Relaxed surfaces of TiGeO4 (P2/c)

Miller indices refer to the conventional cell with roughly a = 4.4 Å, b = 5.4 Å, c = 4.9 Å, beta = 90.5°. A slab's termination, or an adsorbate's site, needn't be the most stable one. Unless it was free, the lattice is the bulk crystal's, which may come from another functional.

A (11-1) slab (8 Ge, 32 O and 8 Ti atoms), relaxed in r2SCAN:
48
Lattice="6.637 0 0 -3.0389 6.2988 0 0 0 25.4958" pbc="T T F"
O -0.414 4.582 7.407
O 2.141 4.256 7.732
O 4.144 2.586 7.786
O 0.55 2.158 8.282
O 2.428 0.692 8.44
Ge 2.436 2.6 8.363
Ti 0.948 5.45 8.364
Ti -1.05 3.362 8.532
Ge 0.688 0.413 9.001
O 5.464 0.36 9.118
O -2.209 4.907 9.368
O 0.42 4.59 9.842
O 2.613 2.905 10.147
O 5.212 2.684 10.484
O 0.681 0.96 10.733
Ge 5.44 0.936 11.041
Ti 4.027 4.105 11.061
O 3.6 0.569 11.21
O 2.494 5.339 11.428
Ge 0.659 4.979 11.637
Ti 2.207 1.832 11.666
O -1.215 4.989 12.011
O 0.845 3.233 12.202
O 3.464 2.985 12.604
O 5.652 1.267 12.892
O 1.635 1.02 13.294
O 0.656 5.562 13.485
Ti 0.272 2.42 13.83
Ge -1.218 5.572 13.859
O 3.584 5.212 14.068
O -1.121 3.683 14.286
Ti 5.089 0.148 14.434
Ge 3.676 3.316 14.455
O 1.799 3.292 14.763
O 3.904 1.569 15.012
O -0.134 1.347 15.349
O -0.98 5.961 15.654
O 1.649 5.644 16.128
O 3.653 3.892 16.377
Ge 1.791 3.839 16.494
Ti 3.53 0.89 16.964
Ge 0.044 1.653 17.133
O 0.052 3.56 17.056
Ti -1.507 5.101 17.132
O 1.93 2.094 17.214
O 4.973 1.667 17.71
O -2.7 6.295 17.764
O -0.145 5.969 18.089

A (010) slab (4 Ge, 16 O and 4 Ti atoms), relaxed in r2SCAN:
24
Lattice="4.4439 0 0 0.0948 4.8425 0 0 0 24.2746" pbc="T T F"
O 3.307 2.544 7.313
O 1.279 4.72 7.313
Ge 2.246 1.211 7.886
Ti 0.071 3.632 8.349
O 3.416 0.334 8.859
O 1.075 2.088 8.859
O 3.452 2.815 10.056
O 1.134 4.449 10.056
Ti 0.024 1.211 10.412
Ge 2.293 3.632 11.236
O 3.227 0.35 11.552
O 1.264 2.071 11.552
O 3.275 2.772 12.723
O 1.311 4.492 12.723
Ge 2.246 1.211 13.038
Ti 0.071 3.632 13.862
O 3.405 0.394 14.219
O 1.087 2.027 14.219
O 3.463 2.755 15.415
O 1.123 4.509 15.415
Ti 0.024 1.211 15.925
Ge 2.293 3.632 16.389
O 3.26 0.123 16.962
O 1.232 2.298 16.962

A (110) slab (6 Ge, 24 O and 6 Ti atoms), relaxed in r2SCAN:
36
Lattice="4.8435 0 0 -0.087 6.993 0 0 0 24.2302" pbc="T T F"
O 1.421 1.426 6.988
O 0.828 5.107 7.032
Ti 0.993 3.232 7.607
Ge 1.268 6.745 7.634
O 2.914 6.313 8.09
O 4.265 2.778 8.192
O 0.461 0.095 9.17
O 1.959 3.58 9.166
Ti 3.553 6.31 9.763
Ge 3.573 2.848 9.886
O 2.826 1.171 10.016
O 4.415 4.599 10.006
O 0.332 2.372 10.772
O 1.946 5.799 10.763
Ge 1.133 4.145 10.931
Ti 1.222 0.654 10.983
O 2.729 3.348 11.537
O 4.39 6.845 11.631
O 0.367 4.318 12.599
O 2.115 0.822 12.693
Ti 3.622 3.516 13.247
Ge 3.711 0.026 13.299
O 4.511 1.798 13.458
O 2.81 5.364 13.468
O 2.017 2.999 14.214
O 0.342 6.564 14.225
Ge 1.27 1.323 14.344
Ti 1.204 4.853 14.467
O 2.885 0.59 15.064
O 4.382 4.075 15.06
O 0.578 1.392 16.038
O 1.842 4.85 16.14
Ti 3.85 0.938 16.623
Ge 3.488 4.419 16.596
O 3.423 2.744 17.242
O 3.928 6.056 17.198

A (021) slab (10 Ge, 40 O and 10 Ti atoms), relaxed in r2SCAN:
60
Lattice="4.4439 0 0 0.1896 11.0888 0 0 0 25.7687" pbc="T T F"
O 0.756 8.885 7.19
O 1.647 3.363 7.284
O 1.296 0.652 7.375
O 1.152 6.12 7.382
Ti 0.371 10.456 8.041
Ge 2.145 4.841 8.157
Ge 2.147 1.944 8.321
Ti 0.257 7.464 8.252
O 3.434 0.744 8.866
O 3.37 3.444 8.921
O 3.309 6.107 8.895
O 3.481 9.027 8.876
O 1.236 10.395 9.696
O 1.094 2.083 9.798
O 1.303 4.901 9.786
O 1.357 7.634 9.77
Ge 2.446 9.109 10.334
Ti 4.453 3.612 10.38
Ge 2.358 6.205 10.648
Ti 4.444 0.68 10.698
O 3.385 7.66 11.2
O 3.435 2.152 11.325
O 3.425 10.412 11.297
O 3.487 4.923 11.368
O 1.428 9.154 12.02
O 1.113 3.535 12.143
O 1.182 6.297 12.096
O 1.26 0.779 12.167
Ti 0.184 7.832 12.671
Ge 2.272 2.264 12.793
Ge 2.456 10.425 12.976
Ti 0.1 4.856 13.098
O 3.279 0.82 13.602
O 3.616 9.154 13.625
O 3.3 3.534 13.749
O 3.546 6.392 13.673
O 1.241 7.765 14.4
O 1.293 10.536 14.444
O 1.303 2.276 14.472
O 1.343 5.029 14.569
Ti 0.095 0.92 15.071
Ge 2.37 6.483 15.12
Ge 2.282 3.58 15.435
Ti 0.276 9.077 15.389
O 3.371 5.054 15.999
O 3.425 7.787 15.983
O 3.634 10.606 15.97
O 3.493 2.294 16.073
O 1.358 9.245 16.847
O 1.104 0.856 16.902
O 1.247 3.662 16.892
O 1.42 6.582 16.873
Ge 2.581 10.744 17.448
Ti 4.471 5.225 17.516
Ge 2.584 7.848 17.612
Ti 4.357 2.232 17.728
O 3.243 0.947 18.394
O 3.576 6.568 18.387
O 3.082 9.325 18.485
O 3.973 3.803 18.578
